Relaxed crystal structures

AgAuCl4 (C2/c), relaxed in r2SCAN+rVV10:
{"group": "C2/c", "cell": {"a": 12.405, "b": 4.024, "c": 13.039, "beta": 117.85}, "sites": [["Ag", "4e", 0, 0.4836, 0.25], ["Au", "4a", 0, 0, 0], ["Cl", "8f", 0.1206, 0.016, 0.4087], ["Cl", "8f", 0.1404, 0.3197, 0.6502]]}

Cs2AgAuCl6 (I4/mmm), relaxed in r2SCAN:
{"group": "I4/mmm", "cell": {"a": 7.294, "c": 11.179}, "sites": [["Cs", "4d", 0, 0.5, 0.25], ["Au", "2a", 0, 0, 0], ["Ag", "2b", 0, 0, 0.5], ["Cl", "8h", 0.227, 0.227, 0], ["Cl", "4e", 0, 0, 0.2855]]}

AgAuS (Fd-3m), relaxed in r2SCAN+rVV10:
{"group": "Fd-3m", "origin": 2, "cell": {"a": 10.591}, "sites": [["Au", "16c", 0, 0, 0], ["Ag", "16d", 0.5, 0.5, 0.5], ["S", "8a", 0.125, 0.125, 0.125], ["S", "8b", 0.375, 0.375, 0.375]]}

AgAuWSe4 (I222), relaxed in r2SCAN+rVV10:
{"group": "I222", "cell": {"a": 6.003, "b": 5.811, "c": 10.508}, "sites": [["W", "2a", 0, 0, 0], ["Ag", "2b", 0.5, 0, 0], ["Au", "2d", 0, 0.5, 0], ["Se", "8k", 0.2197, 0.2229, 0.1434]]}

Cs2AgAuS2 (C2/m), relaxed in r2SCAN+rVV10:
{"group": "C2/m", "cell": {"a": 8.616, "b": 6.937, "c": 6.429, "beta": 90.87}, "sites": [["Au", "2a", 0, 0, 0], ["Ag", "2c", 0, 0, 0.5], ["S", "4i", 0.1981, 0, 0.2495], ["Cs", "4i", 0.6246, 0, 0.2475]]}

CsAg2AuS2 (C2/m), relaxed in r2SCAN+rVV10:
{"group": "C2/m", "cell": {"a": 10.51, "b": 5.871, "c": 5.501, "beta": 87.85}, "sites": [["Cs", "2c", 0, 0, 0.5], ["Au", "2b", 0, 0.5, 0], ["Ag", "4e", 0.25, 0.25, 0], ["S", "4i", 0.3353, 0, 0.2957]]}

AgAuS (Cmme), relaxed in r2SCAN+rVV10:
{"group": "Cmme", "cell": {"a": 7.756, "b": 8.471, "c": 4.085}, "sites": [["Ag", "4c", 0, 0, 0], ["Au", "4e", 0.25, 0.25, 0], ["S", "4g", 0, 0.25, 0.3258]]}

Ag3AuS2 (C2/m), relaxed in r2SCAN+rVV10:
{"group": "C2/m", "cell": {"a": 8.074, "b": 8.266, "c": 3.983, "beta": 99.54}, "sites": [["Ag", "2a", 0, 0, 0], ["Ag", "4e", 0.25, 0.25, 0], ["Au", "2b", 0, 0.5, 0], ["S", "4i", 0.2319, 0, 0.664]]}

AgHgAuS2 (P-1), relaxed in r2SCAN+rVV10:
{"group": "P-1", "cell": {"a": 4.394, "b": 4.179, "c": 6.206, "alpha": 86.67, "beta": 89.66, "gamma": 87.09}, "sites": [["Ag", "1d", 0.5, 0, 0], ["Au", "1c", 0, 0.5, 0], ["Hg", "1b", 0, 0, 0.5], ["S", "2i", 0.3187, 0.3343, 0.2873]]}

AgHg2Au3S4 (P-1), relaxed in r2SCAN+rVV10:
{"group": "P-1", "cell": {"a": 8.891, "b": 4.316, "c": 5.992, "alpha": 88.75, "beta": 89.8, "gamma": 87.2}, "sites": [["Ag", "1a", 0, 0, 0], ["Au", "1d", 0.5, 0, 0], ["Au", "2i", 0.248, 0.5057, 0.0049], ["Hg", "2i", 0.2482, -0.0146, 0.4973], ["S", "2i", 0.9076, 0.3393, 0.2905], ["S", "2i", 0.4073, 0.3098, 0.288]]}

AgHgAuS2 (C2/c), relaxed in r2SCAN+rVV10:
{"group": "C2/c", "cell": {"a": 6.213, "b": 5.892, "c": 12.432, "beta": 87.76}, "sites": [["Ag", "4c", 0.25, 0.25, 0], ["Au", "4d", 0.25, 0.25, 0.5], ["Hg", "4e", 0, 0.9861, 0.25], ["S", "8f", 0.3252, 0.9852, 0.1439]]}

AgHgAuS2 (C2/c), relaxed in r2SCAN:
{"group": "C2/c", "cell": {"a": 6.451, "b": 6.021, "c": 12.372, "beta": 86.49}, "sites": [["Ag", "4c", 0.25, 0.25, 0], ["Au", "4d", 0.25, 0.25, 0.5], ["Hg", "4e", 0, 0.9869, 0.25], ["S", "8f", 0.3162, 0.9864, 0.1422]]}

AgHgAuS2 (C2/c), relaxed in r2SCAN+rVV10:
{"group": "C2/c", "cell": {"a": 13.677, "b": 5.941, "c": 6.067, "beta": 116.74}, "sites": [["Ag", "4e", 0, 1.0743, 0.25], ["Au", "4b", 0, 0.5, 0], ["Hg", "4d", 0.25, 0.25, 0.5], ["S", "8f", 0.1362, 0.2357, 0.0681]]}

AgHgAuS2 (P21/m), relaxed in r2SCAN+rVV10:
{"group": "P2_1/m", "cell": {"a": 6.208, "b": 6.027, "c": 6.118, "beta": 88.14}, "sites": [["Ag", "2a", 0, 0, 0], ["Au", "2b", 0.5, 0, 0], ["Hg", "2e", 0.7506, 0.75, 0.5055], ["S", "2e", 0.0738, 0.75, 0.2935], ["S", "2e", 0.4246, 0.75, 0.722]]}
